Relaxed point defects in Tc9Al8Ge10 (Pmm2)

Each is one defect in a periodic cell, named by the atoms that it adds and removes. Nearby atoms may have rearranged, and its site needn't be the most stable one. Unless it was free, the lattice is the bulk crystal's, which may come from another functional.

One interstitial H atom (Al16Ge20HTc18), relaxed in r2SCAN with the lattice free:
55
Lattice="-0.0001 0 8.1551 9.7126 0 -0.0002 0 9.6964 0" pbc="T T T"
Tc -0.001 9.694 0.004
Tc 6.472 9.694 0.004
Ge 1.631 1.64 1.264
Ge 4.837 1.64 1.266
Ge 8.091 1.622 1.271
Ge 1.61 4.846 1.34
Ge 4.857 4.846 1.276
Ge 8.091 4.846 1.341
Ge 1.631 8.052 1.264
Ge 4.837 8.052 1.266
Ge 8.091 8.07 1.271
Al 3.238 3.237 2.71
Al 6.467 3.228 2.703
Al 9.71 3.224 2.709
Al 3.238 6.454 2.71
Al 6.467 6.463 2.703
Al 9.71 6.468 2.709
Al 0.145 9.694 2.662
Al 3.234 9.694 2.692
Al 6.326 9.694 2.657
H 8.09 9.694 3.28
Tc 1.624 1.616 4.074
Tc 4.849 1.61 4.063
Tc 8.086 1.61 4.061
Tc 1.612 4.846 4.099
Tc 4.855 4.846 4.08
Tc 8.092 4.846 4.096
Tc 1.624 8.076 4.074
Tc 4.849 8.082 4.063
Tc 8.086 8.082 4.061
Ge 0 3.187 5.346
Ge 6.445 3.205 5.349
Ge 0 6.505 5.346
Ge 6.445 6.487 5.349
Ge 3.257 3.208 5.35
Ge 3.257 6.483 5.35
Ge 0.026 9.694 5.375
Ge 3.242 9.694 5.359
Ge 6.434 9.694 5.38
Al 1.622 1.599 6.783
Al 4.849 1.618 6.791
Al 8.088 1.59 6.782
Ge 1.626 4.846 6.794
Al 4.856 4.846 6.774
Ge 8.075 4.846 6.793
Al 1.622 8.092 6.783
Al 4.849 8.074 6.791
Al 8.088 8.101 6.782
Tc 6.488 3.248 8.136
Tc 3.219 3.253 8.138
Tc 9.708 3.257 8.125
Tc 3.219 6.439 8.138
Tc 6.488 6.444 8.136
Tc 9.708 6.434 8.125
Tc 3.232 9.694 8.149
